Relaxed point defects in MoWTe4 (Pmma)

Each is one defect in a periodic cell, named by the atoms that it adds and removes. Nearby atoms may have rearranged, and its site needn't be the most stable one. Unless it was free, the lattice is the bulk crystal's, which may come from another functional.

Te in place of one Mo atom (Mo11Te49W12, charge -1, atomic moments summing to 0.9 μB), relaxed in r2SCAN+rVV10:
72
Lattice="0 10.625 -6.1346 0 -10.625 -6.1346 -14.1904 0 0" pbc="T T T"
Te -5.343 0 -10.232
Te -1.752 0 -10.231
Te -10.639 0.008 -9.591
Mo -3.548 -7.085 -8.173
Mo -3.545 -3.559 -8.186
Te -12.365 -3.453 -8.238
Te -8.913 -3.453 -8.238
Mo -3.548 0 -8.176
Te -12.372 3.461 -8.241
Te -8.907 3.461 -8.239
Mo -3.546 3.556 -8.185
Mo -3.547 7.084 -8.174
Te -12.815 -0.001 -7.812
Te -8.465 -0.001 -7.81
W -10.64 -5.294 -7.179
Te -5.348 -5.316 -7.162
Te -1.743 -5.317 -7.163
Te -5.33 -1.788 -7.157
Te -1.765 -1.785 -7.155
Te -5.331 1.786 -7.155
Te -1.764 1.784 -7.154
W -10.64 5.288 -7.177
Te -5.348 5.315 -7.161
Te -1.744 5.315 -7.163
W -10.64 -1.616 -7.089
W -10.64 1.622 -7.11
Te -12.426 -8.723 -5.213
Te -8.853 -8.722 -5.215
Te -12.504 -5.271 -5.206
Te -8.775 -5.269 -5.205
Te -12.506 5.275 -5.203
Te -8.773 5.272 -5.203
Te -12.431 8.724 -5.222
Te -8.845 8.721 -5.224
W -3.547 -8.851 -5.12
W -3.547 -5.317 -5.123
Te -12.441 -1.767 -5.06
Te -8.841 -1.768 -5.059
W -3.549 -1.769 -5.105
Te -12.428 1.775 -5.062
Te -8.855 1.776 -5.061
W -3.549 1.768 -5.105
W -3.547 5.316 -5.121
W -3.547 8.849 -5.121
Mo -10.639 -6.918 -4.199
Mo -10.641 -3.585 -4.176
Mo -10.641 3.606 -4.161
Mo -10.638 6.925 -4.203
Te -5.348 -7.083 -4.095
Te -1.746 -7.082 -4.096
Te -5.338 -3.546 -4.091
Te -1.757 -3.544 -4.092
Te -5.351 0 -4.085
Te -1.748 0 -4.086
Te -5.338 3.546 -4.09
Te -1.757 3.543 -4.09
Te -5.348 7.083 -4.095
Te -1.745 7.082 -4.096
Mo -10.641 -0.005 -4.043
Te -12.458 -3.626 -2.137
Te -8.824 -3.624 -2.135
Te -12.464 3.623 -2.127
Te -8.817 3.621 -2.126
Te -12.402 0.003 -1.985
Te -8.881 0.003 -1.984
Mo -3.549 -0.002 -2.04
W -10.642 -1.912 -1.134
W -10.642 1.915 -1.132
Te -5.353 -1.773 -1.023
Te -1.744 -1.772 -1.024
Te -5.352 1.77 -1.023
Te -1.745 1.769 -1.024

Te in place of one Mo atom (Mo11Te49W12, charge -3, atomic moments summing to 0.9 μB), relaxed in r2SCAN+rVV10:
72
Lattice="0 10.625 -6.1346 0 -10.625 -6.1346 -14.1904 0 0" pbc="T T T"
Te -5.334 0 -10.232
Te -1.76 0 -10.23
Te -10.637 0.003 -9.522
Te -12.313 -3.429 -8.273
Te -8.967 -3.43 -8.273
Te -12.327 3.43 -8.271
Te -8.954 3.43 -8.272
Mo -3.547 -7.089 -8.174
Mo -3.546 -3.559 -8.191
Mo -3.547 -0.001 -8.163
Mo -3.546 3.555 -8.19
Mo -3.547 7.088 -8.174
Te -12.849 0.001 -7.773
Te -8.43 0.001 -7.768
W -10.64 -5.293 -7.161
Te -5.351 -5.315 -7.165
Te -1.741 -5.317 -7.165
Te -5.336 -1.794 -7.156
Te -1.759 -1.793 -7.156
Te -5.337 1.791 -7.154
Te -1.759 1.791 -7.154
W -10.64 5.266 -7.156
Te -5.349 5.314 -7.166
Te -1.742 5.315 -7.166
W -10.64 -1.565 -7.059
W -10.64 1.573 -7.077
Te -12.407 -8.732 -5.203
Te -8.877 -8.732 -5.205
Te -12.546 -5.235 -5.229
Te -8.737 -5.236 -5.225
Te -12.547 5.239 -5.225
Te -8.736 5.239 -5.221
Te -12.413 8.747 -5.202
Te -8.866 8.746 -5.204
W -3.547 -8.841 -5.127
W -3.546 -5.319 -5.121
W -3.547 -1.78 -5.11
W -3.547 1.778 -5.11
W -3.545 5.318 -5.119
W -3.546 8.839 -5.128
Te -12.439 -1.774 -5.043
Te -8.842 -1.775 -5.041
Te -12.422 1.78 -5.04
Te -8.86 1.782 -5.037
Mo -10.642 -6.851 -4.291
Mo -10.641 6.866 -4.308
Mo -10.641 -3.601 -4.187
Mo -10.642 3.626 -4.155
Te -5.355 -7.082 -4.099
Te -1.737 -7.082 -4.098
Te -5.341 -3.549 -4.09
Te -1.753 -3.547 -4.089
Te -5.344 -0.001 -4.088
Te -1.753 -0.001 -4.086
Te -5.34 3.548 -4.091
Te -1.753 3.546 -4.089
Te -5.355 7.082 -4.099
Te -1.736 7.082 -4.098
Mo -10.641 -0.008 -4.021
Te -12.426 -3.619 -2.119
Te -8.855 -3.618 -2.116
Te -12.451 3.616 -2.111
Te -8.831 3.614 -2.108
Te -12.433 0.002 -2.001
Te -8.851 0.002 -2
Mo -3.549 -0.002 -2.03
W -10.641 -1.843 -1.13
W -10.643 1.859 -1.142
Te -5.359 -1.774 -1.023
Te -1.735 -1.773 -1.024
Te -5.358 1.771 -1.024
Te -1.737 1.771 -1.024

W in place of one Te atom (Mo12Te47W13, charge -2, atomic moments summing to 1.6 μB), loosely relaxed in r2SCAN+rVV10:
72
Lattice="0 10.625 -6.1346 0 -10.625 -6.1346 -14.1904 0 0" pbc="T T T"
Te -8.875 1.777 -11.214
W -3.546 1.755 -11.241
Te -12.454 1.679 -11.135
Mo -10.545 -0.261 -10.423
Te -5.342 -3.561 -10.211
Te -1.747 -3.553 -10.216
Te -5.351 -0.014 -10.221
Te -1.754 -0.017 -10.205
Te -5.337 3.531 -10.22
Te -1.747 3.523 -10.213
W -11.804 0.548 -8.476
Mo -3.541 -7.1 -8.157
Te -8.945 -3.471 -8.195
Mo -3.542 -3.546 -8.167
Te -12.46 -3.442 -8.248
Mo -3.561 -0.013 -8.165
Te -8.912 0.1 -8.223
Te -12.476 3.434 -8.154
Mo -3.546 3.524 -8.164
Te -8.842 3.563 -8.213
Mo -3.539 7.066 -8.173
Te -12.492 -7.094 -8.142
Te -8.871 -7.061 -8.11
W -10.704 -5.295 -7.177
Te -1.741 -5.319 -7.151
Te -1.74 -1.77 -7.154
W -10.749 -1.611 -7.232
W -10.669 5.266 -7.195
Te -5.338 8.838 -7.158
Te -5.351 -8.865 -7.145
Te -1.737 -8.87 -7.141
W -10.669 -8.834 -7.103
Te -5.34 -5.32 -7.144
Te -5.357 -1.783 -7.148
Te -1.747 1.745 -7.149
Te -5.357 1.76 -7.146
Te -5.344 5.301 -7.147
Te -1.742 5.295 -7.148
W -10.653 8.768 -7.138
Te -1.749 8.844 -7.147
W -10.53 1.888 -6.87
Te -12.488 -1.657 -5.18
Te -8.915 -1.732 -5.186
Te -8.683 8.695 -5.22
Te -12.521 8.791 -5.152
Te -12.511 -5.258 -5.146
Te -8.908 -5.259 -5.143
W -3.536 -5.324 -5.105
W -3.544 -1.78 -5.111
Te -12.498 1.769 -5.059
W -3.552 1.753 -5.106
Te -12.424 5.264 -5.11
Te -8.895 5.257 -5.123
W -3.541 5.305 -5.106
W -3.551 8.836 -5.102
Te -8.683 1.786 -4.934
Mo -10.652 7.104 -4.19
Mo -10.703 -7.005 -4.112
Te -5.339 -3.555 -4.086
Mo -10.706 -3.499 -4.128
Te -1.744 -3.547 -4.087
Te -5.344 -0.019 -4.077
Te -1.752 -0.01 -4.08
Mo -10.64 0.067 -4.102
Te -5.334 3.536 -4.074
Te -1.753 3.527 -4.081
Mo -10.652 3.482 -4.015
Te -12.474 -3.574 -2.064
Te -8.888 -3.578 -2.106
Te -12.408 -0.022 -2.024
Te -8.909 -0.016 -2.002
Mo -3.545 -0.005 -2.031

W in place of one Te atom (Mo12Te47W13, charge -1, atomic moments summing to 0.7 μB), relaxed in r2SCAN+rVV10:
72
Lattice="0 10.625 -6.1346 0 -10.625 -6.1346 -14.1904 0 0" pbc="T T T"
Te -8.868 1.777 -11.216
W -3.544 1.75 -11.24
Te -12.465 1.681 -11.145
Mo -10.544 -0.252 -10.432
Te -5.34 -3.56 -10.21
Te -1.748 -3.552 -10.215
Te -5.351 -0.015 -10.221
Te -1.752 -0.019 -10.204
Te -5.33 3.53 -10.219
Te -1.749 3.522 -10.213
Mo -10.707 3.567 -10.186
W -11.803 0.568 -8.504
Mo -3.54 -7.097 -8.158
Te -8.948 -3.47 -8.189
Mo -3.542 -3.549 -8.166
Te -12.458 -3.441 -8.241
Mo -3.56 -0.01 -8.167
Te -8.913 0.109 -8.228
Mo -3.543 3.524 -8.162
Te -8.804 3.59 -8.214
Te -12.458 7.052 -8.187
Mo -3.539 7.067 -8.174
Te -12.476 -7.104 -8.142
Te -8.885 -7.067 -8.111
Te -12.518 3.459 -8.148
W -10.705 -5.293 -7.162
Te -1.74 -5.319 -7.15
Te -1.746 -1.769 -7.153
W -10.747 -1.604 -7.229
W -10.669 5.244 -7.162
Te -5.336 8.838 -7.157
W -10.665 -8.873 -7.106
Te -5.346 -8.865 -7.145
Te -1.74 -8.87 -7.142
Te -5.34 -5.32 -7.144
Te -5.354 -1.783 -7.147
Te -1.747 1.744 -7.147
Te -5.353 1.762 -7.145
Te -5.34 5.302 -7.146
Te -1.744 5.297 -7.147
W -10.654 8.808 -7.149
Te -1.75 8.842 -7.147
W -10.526 1.946 -6.93
Te -12.494 -1.665 -5.181
Te -8.918 -1.74 -5.188
Te -8.688 8.698 -5.226
Te -12.516 8.792 -5.153
Te -12.502 -5.293 -5.124
Te -8.919 -5.286 -5.127
W -3.536 -5.321 -5.106
W -3.545 -1.783 -5.107
Te -12.475 1.769 -5.081
W -3.551 1.754 -5.105
Te -12.445 5.274 -5.098
Te -8.877 5.268 -5.113
W -3.541 5.304 -5.103
W -3.55 8.837 -5.102
Te -8.713 1.784 -4.957
Mo -10.653 7.096 -4.19
Te -5.34 -3.555 -4.084
Mo -10.708 -3.51 -4.138
Te -1.743 -3.548 -4.086
Mo -10.647 0.045 -4.091
Te -5.342 -0.019 -4.076
Te -1.753 -0.011 -4.08
Te -5.332 3.535 -4.073
Te -1.753 3.526 -4.081
Mo -10.653 3.509 -4.034
Te -8.908 -3.578 -2.097
Te -12.435 -0.02 -2.032
Te -8.885 -0.014 -2.019
Mo -3.544 -0.007 -2.031

W in place of one Te atom (Mo12Te47W13, charge -3, atomic moments summing to 0.8 μB), loosely relaxed in r2SCAN+rVV10:
72
Lattice="0 10.625 -6.1346 0 -10.625 -6.1346 -14.1904 0 0" pbc="T T T"
W -3.552 -1.751 -11.252
Te -8.961 -1.755 -11.172
W -3.551 1.75 -11.249
Te -8.957 1.762 -11.176
Te -12.467 -1.776 -11.123
Te -12.473 1.779 -11.129
Mo -10.668 -3.64 -10.157
Te -5.383 -0.001 -10.236
Te -1.733 -0.001 -10.22
Mo -10.673 3.64 -10.159
Mo -10.758 0.009 -10.016
Te -8.686 -3.702 -8.264
Te -8.694 3.707 -8.266
Te -12.544 -3.598 -8.224
Mo -3.555 -3.533 -8.185
Mo -3.566 0 -8.198
Mo -3.555 3.53 -8.186
Te -12.542 3.606 -8.217
Te -8.891 0 -8.082
W -11.875 -0.005 -7.623
W -10.562 -2.05 -7.306
W -10.568 2.044 -7.31
W -10.669 -5.291 -7.205
Te -5.336 -5.324 -7.162
Te -1.763 -5.317 -7.167
Te -5.365 -1.771 -7.166
Te -1.747 -1.757 -7.174
Te -5.365 1.77 -7.166
Te -1.747 1.755 -7.172
W -10.669 5.307 -7.206
Te -5.338 5.32 -7.163
Te -1.761 5.313 -7.165
Te -12.471 -5.3 -5.159
Te -12.446 -1.698 -5.24
Te -12.449 1.704 -5.247
Te -12.47 5.304 -5.159
Te -8.883 5.282 -5.152
Te -8.883 -5.281 -5.15
W -3.546 -5.302 -5.113
W -3.552 -1.774 -5.124
Te -8.914 -1.735 -5.121
Te -8.913 1.738 -5.13
W -3.553 1.77 -5.124
W -3.547 5.295 -5.114
Mo -10.692 -3.526 -4.151
Mo -10.692 3.526 -4.156
Te -5.342 -7.087 -4.108
Te -1.76 -7.088 -4.101
Te -5.353 -3.537 -4.097
Te -1.745 -3.531 -4.1
Te -5.346 -0.003 -4.098
Te -1.752 -0.002 -4.103
Te -5.356 3.534 -4.098
Te -1.743 3.528 -4.101
Te -5.342 7.083 -4.109
Te -1.762 7.085 -4.102
Mo -10.707 0.007 -3.891
Te -12.455 -3.501 -2.059
Te -8.938 -3.47 -2.057
Mo -3.547 -3.526 -2.054
Te -12.452 3.507 -2.06
Te -8.943 3.477 -2.058
Mo -3.548 3.523 -2.058
Te -12.592 0.002 -1.967
Te -8.83 0.002 -1.96
Mo -3.548 -0.003 -2.043
Te -5.357 -1.765 -1.024
Te -1.744 -1.765 -1.018
W -10.713 -1.683 -1.005
W -10.712 1.69 -1.002
Te -5.355 1.762 -1.024
Te -1.745 1.763 -1.018

Mo in place of one Te atom (Mo13Te47W12, charge -2, atomic moments summing to 1.6 μB), loosely relaxed in r2SCAN+rVV10:
72
Lattice="0 10.625 -6.1346 0 -10.625 -6.1346 -14.1904 0 0" pbc="T T T"
Te -8.889 -1.765 -11.215
W -3.554 -1.76 -11.241
Te -12.47 -1.677 -11.151
Mo -10.564 0.261 -10.415
Te -5.345 -3.536 -10.219
Te -1.753 -3.527 -10.215
Te -5.359 0.01 -10.222
Te -1.762 0.013 -10.206
Te -5.349 3.558 -10.211
Te -1.753 3.55 -10.217
Mo -11.843 -0.562 -8.495
Mo -3.548 -7.072 -8.175
Te -8.858 -3.557 -8.204
Mo -3.553 -3.525 -8.165
Te -12.487 -3.439 -8.151
Te -8.948 -0.094 -8.215
Mo -3.569 0.007 -8.167
Te -12.471 3.445 -8.233
Te -8.931 3.491 -8.192
Mo -3.55 3.545 -8.168
Mo -3.55 7.095 -8.16
Te -12.503 7.095 -8.14
Te -8.874 7.07 -8.111
Te -5.347 -8.842 -7.156
W -10.683 -5.267 -7.197
Te -1.754 -1.747 -7.15
W -10.726 1.656 -7.216
Te -5.365 1.779 -7.151
Te -1.749 1.767 -7.155
W -10.706 5.3 -7.182
Te -1.749 5.317 -7.151
W -10.662 -8.75 -7.135
Te -1.757 -8.847 -7.149
Te -5.35 -5.303 -7.149
Te -1.75 -5.299 -7.15
Te -5.367 -1.764 -7.147
Te -5.349 5.318 -7.146
W -10.679 8.833 -7.105
Te -5.358 8.862 -7.146
Te -1.748 8.866 -7.143
W -10.548 -1.883 -6.865
Te -8.701 -8.692 -5.209
Te -12.49 1.667 -5.189
Te -8.906 1.742 -5.178
Te -12.528 -8.784 -5.144
W -3.558 -8.84 -5.103
Te -12.427 -5.261 -5.1
Te -8.915 -5.254 -5.118
W -3.548 -5.308 -5.106
Te -12.513 -1.756 -5.056
W -3.56 -1.758 -5.108
W -3.554 1.778 -5.111
Te -12.508 5.262 -5.144
Te -8.92 5.272 -5.137
W -3.545 5.319 -5.106
Te -8.695 -1.78 -4.94
Mo -10.664 -7.104 -4.165
Te -5.343 -3.54 -4.076
Te -1.761 -3.53 -4.083
Mo -10.647 -0.052 -4.11
Te -5.351 0.015 -4.078
Te -1.761 0.008 -4.081
Mo -10.707 3.5 -4.121
Te -1.752 3.545 -4.088
Te -5.348 3.552 -4.087
Mo -10.717 7.019 -4.11
Mo -10.662 -3.466 -4.008
Te -12.487 3.576 -2.067
Te -8.891 3.588 -2.098
Te -12.409 0.032 -2.024
Te -8.924 0.024 -2.001
Mo -3.553 0.003 -2.031

Mo in place of one Te atom (Mo13Te47W12, charge +1, atomic moments summing to 0.8 μB), loosely relaxed in r2SCAN+rVV10:
72
Lattice="0 10.625 -6.1346 0 -10.625 -6.1346 -14.1904 0 0" pbc="T T T"
W -3.534 -1.772 -11.242
Te -12.458 -1.749 -11.208
Te -12.464 1.753 -11.209
W -3.534 1.77 -11.242
Te -5.336 -0.001 -10.233
Te -1.746 0 -10.204
Te -1.74 3.541 -10.223
Mo -10.659 0.006 -10.109
Mo -3.532 -7.084 -8.173
Te -12.459 -3.486 -8.193
Te -8.862 -3.547 -8.196
Mo -3.531 -3.541 -8.176
Mo -12.232 0.004 -8.199
Te -8.709 0.001 -8.175
Mo -3.557 0 -8.175
Te -12.461 3.494 -8.188
Mo -3.532 3.54 -8.175
Te -8.865 3.553 -8.2
Mo -3.531 7.083 -8.173
Te -5.332 -8.853 -7.151
Te -1.738 -8.855 -7.151
Te -5.329 -5.313 -7.155
Te -1.736 -5.311 -7.156
Te -1.743 -1.754 -7.163
W -10.657 -1.676 -7.212
W -10.657 1.678 -7.218
Te -1.743 1.755 -7.162
W -10.675 5.303 -7.152
Te -5.33 5.312 -7.155
Te -1.736 5.311 -7.155
Te -5.332 8.852 -7.151
Te -1.738 8.855 -7.15
W -10.678 -5.291 -7.149
Te -5.335 -1.78 -7.149
Te -5.336 1.78 -7.149
Te -12.454 -1.72 -5.158
Te -12.451 1.729 -5.159
Te -8.86 -8.828 -5.109
Te -12.486 -5.308 -5.119
Te -8.867 -5.291 -5.13
W -3.532 -5.313 -5.112
Te -8.851 -1.759 -5.106
W -3.533 -1.768 -5.111
Te -8.853 1.761 -5.107
W -3.534 1.766 -5.111
Te -12.484 5.312 -5.124
Te -8.864 5.296 -5.131
W -3.533 5.311 -5.112
Te -8.86 8.837 -5.107
Mo -10.667 -7.064 -4.106
Te -5.328 -7.081 -4.088
Mo -10.677 -3.539 -4.121
Te -5.326 -3.54 -4.086
Te -1.74 -3.539 -4.09
Mo -10.647 0.002 -4.062
Te -5.33 -0.001 -4.085
Te -1.741 0 -4.084
Mo -10.675 3.548 -4.118
Te -5.327 3.54 -4.086
Te -1.74 3.539 -4.091
Mo -10.663 7.065 -4.106
Te -5.329 7.081 -4.088
Te -1.74 7.082 -4.09
Te -12.463 -3.536 -2.051
Te -8.893 -3.541 -2.056
Te -12.476 0.005 -2.036
Te -8.852 0.005 -2.019
Mo -3.536 0 -2.037
Te -12.462 3.546 -2.048
Te -8.894 3.551 -2.05
W -10.668 -1.75 -1.023
W -10.669 1.76 -1.02

Mo in place of one Te atom (Mo13Te47W12, charge -1, atomic moments summing to 0.8 μB), relaxed in r2SCAN+rVV10:
72
Lattice="0 10.625 -6.1346 0 -10.625 -6.1346 -14.1904 0 0" pbc="T T T"
Te -8.886 -1.766 -11.216
W -3.551 -1.755 -11.241
Te -12.48 -1.683 -11.167
W -3.556 1.785 -11.237
Mo -10.566 0.254 -10.42
Mo -10.727 -3.557 -10.188
Te -5.339 -3.533 -10.219
Te -1.756 -3.526 -10.216
Te -5.358 0.012 -10.224
Te -1.762 0.016 -10.204
Te -5.347 3.558 -10.211
Te -1.754 3.55 -10.215
Mo -11.838 -0.59 -8.533
Te -12.472 -7.051 -8.189
Mo -3.547 -7.07 -8.176
Te -8.828 -3.581 -8.204
Mo -3.549 -3.527 -8.164
Te -8.938 -0.102 -8.221
Mo -3.571 0.008 -8.168
Te -12.464 3.444 -8.227
Te -8.942 3.485 -8.185
Mo -3.55 3.547 -8.167
Mo -3.548 7.094 -8.159
Te -12.522 -3.465 -8.138
Te -12.488 7.106 -8.14
Te -8.886 7.076 -8.112
Te -5.344 -8.84 -7.157
W -10.681 -5.252 -7.159
W -10.728 1.629 -7.219
Te -1.755 1.768 -7.153
W -10.708 5.304 -7.163
Te -1.749 5.317 -7.151
W -10.662 -8.792 -7.145
Te -1.757 -8.845 -7.149
Te -5.346 -5.303 -7.147
Te -1.75 -5.301 -7.149
Te -5.363 -1.765 -7.147
Te -1.756 -1.745 -7.15
Te -5.363 1.781 -7.149
Te -5.349 5.319 -7.145
W -10.673 8.874 -7.114
Te -5.354 8.862 -7.145
Te -1.748 8.867 -7.145
W -10.546 -1.926 -6.916
Te -8.705 -8.697 -5.214
Te -12.493 1.674 -5.188
Te -8.913 1.751 -5.18
Te -12.527 -8.786 -5.146
Te -12.449 -5.27 -5.088
Te -8.893 -5.265 -5.107
W -3.547 -5.309 -5.105
Te -12.491 -1.758 -5.073
W -3.558 -1.757 -5.107
W -3.554 1.781 -5.108
Te -12.506 5.292 -5.124
Te -8.929 5.302 -5.119
W -3.545 5.317 -5.107
Te -8.72 -1.78 -4.958
Mo -10.664 -7.095 -4.171
Te -5.339 -3.538 -4.076
Te -1.761 -3.528 -4.082
Mo -10.652 -0.034 -4.098
Te -5.35 0.016 -4.078
Te -1.761 0.01 -4.081
Mo -10.709 3.516 -4.128
Te -1.751 3.546 -4.087
Te -5.349 3.553 -4.085
Mo -10.661 -3.494 -4.028
Te -8.907 3.583 -2.09
Te -12.436 0.031 -2.035
Te -8.897 0.024 -2.019
Mo -3.553 0.004 -2.032

One interstitial W atom (Mo24Te96W25, charge +4), relaxed in r2SCAN+rVV10:
145
Lattice="0 10.625 12.2692 0 10.625 -12.2692 -14.1904 10.625 0" pbc="T T T"
Te -12.459 19.464 -11.236
Te -1.756 10.624 -10.216
Te -5.331 14.173 -10.224
Mo -10.637 17.694 -10.218
Mo -3.549 10.624 -8.162
Te -8.84 14.165 -8.184
Mo -3.544 14.172 -8.167
Te -12.439 17.697 -8.182
Te -8.84 17.7 -8.169
Te -12.459 21.251 -8.173
W -10.638 15.932 -7.156
Te -5.341 15.95 -7.161
W -10.645 19.477 -7.175
Te -1.75 8.85 -7.146
Te -5.342 12.399 -7.147
Te -1.749 12.398 -7.146
Te -1.745 15.942 -7.146
W -3.547 8.851 -5.094
Te -8.845 12.4 -5.118
W -3.545 12.398 -5.094
Te -12.445 15.934 -5.123
Te -8.85 15.926 -5.107
W -3.553 15.944 -5.113
Te -12.441 19.477 -5.123
Te -8.849 19.477 -5.122
W -3.556 19.476 -5.111
Te -12.441 23.025 -5.123
Te -8.848 23.027 -5.122
Te -1.753 7.071 -4.087
Te -5.345 10.624 -4.085
Te -1.731 10.625 -4.096
Mo -10.658 14.152 -4.09
Te -5.35 14.175 -4.1
Te -1.752 14.179 -4.087
Mo -10.646 17.704 -4.102
Te -5.351 17.71 -4.084
Te -1.758 17.712 -4.085
Te -5.349 21.248 -4.085
Mo -10.642 21.252 -4.107
Mo -10.645 24.799 -4.101
Mo -3.555 7.07 -2.05
Mo -3.522 10.625 -2.07
Te -12.494 14.201 -2.07
Mo -3.554 14.181 -2.05
Te -12.434 21.252 -2.052
Te -8.852 21.252 -2.051
Te -12.492 28.303 -2.069
Te -8.927 10.63 -2.002
Te -8.862 14.168 -2.05
Te -12.436 17.714 -2.048
Te -8.86 17.703 -2.045
Mo -3.553 17.715 -2.036
Mo -3.552 21.249 -2.039
Te -12.435 24.789 -2.047
Te -8.859 24.801 -2.044
W -10.722 12.448 -1.053
Te -5.348 5.296 -1.014
Te -1.748 5.309 -1.03
Te -1.73 8.839 -1.034
Te -5.292 8.854 -0.971
Te -5.293 12.395 -0.976
Te -1.732 12.412 -1.032
W -10.658 15.922 -1.017
Te -1.747 15.942 -1.03
Te -5.348 15.953 -1.015
W -10.643 19.481 -1.018
Te -5.353 19.483 -1.017
Te -1.748 19.483 -1.018
W -10.643 23.022 -1.017
Te -5.353 23.014 -1.016
W -10.657 26.581 -1.016
W -7.097 10.624 0.001
W -3.533 5.329 1.018
Te -8.899 8.854 0.977
Te -12.461 12.412 1.034
Te -8.899 12.398 0.972
Te -12.444 15.942 1.03
W -3.534 15.92 1.017
Te -8.843 15.956 1.014
Te -12.443 19.484 1.019
Te -8.838 19.486 1.017
W -3.548 19.479 1.018
Te -12.443 23.018 1.019
Te -8.839 23.017 1.018
W -3.548 23.019 1.018
Te -8.843 26.547 1.015
Te -12.445 26.559 1.03
W -3.468 8.803 1.054
W -3.473 12.446 1.054
Te -1.755 3.537 2.048
Te -5.264 10.621 2.002
Mo -10.638 17.717 2.036
Te -5.332 17.7 2.045
Te -1.756 17.711 2.048
Mo -10.64 21.251 2.039
Mo -10.639 24.786 2.037
Te -1.697 7.049 2.07
Te -5.328 7.082 2.05
Mo -10.669 10.626 2.07
Te -1.714 10.626 2.068
Mo -10.637 14.181 2.051
Te -5.331 14.166 2.05
Te -1.7 14.198 2.069
Te -5.34 21.249 2.052
Mo -3.532 7.098 4.09
Te -8.846 10.627 4.086
Mo -3.547 10.626 4.105
Te -12.439 14.179 4.088
Te -8.84 14.178 4.1
Mo -3.535 14.15 4.09
Te -12.432 17.713 4.085
Te -8.839 17.713 4.084
Mo -3.546 17.701 4.102
Te -12.429 21.251 4.087
Te -8.842 21.252 4.086
Te -12.433 24.789 4.086
Te -5.346 8.85 5.118
Te -1.743 8.864 5.129
W -10.645 12.4 5.095
Te -5.348 12.398 5.119
Te -1.744 12.388 5.13
W -10.637 15.946 5.113
Te -5.343 15.923 5.109
Te -1.748 15.933 5.124
W -10.634 19.478 5.112
Te -5.344 19.474 5.122
W -10.635 23.025 5.112
Te -12.444 15.943 7.146
Te -12.448 19.488 7.14
Te -12.448 23.011 7.141
W -3.557 12.398 7.158
W -3.555 15.93 7.157
Te -8.849 15.953 7.161
Te -8.844 19.477 7.15
Te -1.763 10.625 8.183
Te -5.353 14.163 8.185
Te -1.76 14.163 8.185
Mo -10.657 17.726 8.18
Te -5.352 17.698 8.171
Mo -10.644 21.249 8.165
Mo -3.554 14.159 10.234
Te -8.86 17.71 10.219
Te -12.477 21.25 10.201
W -10.719 19.43 11.216
Te -1.749 12.392 11.251
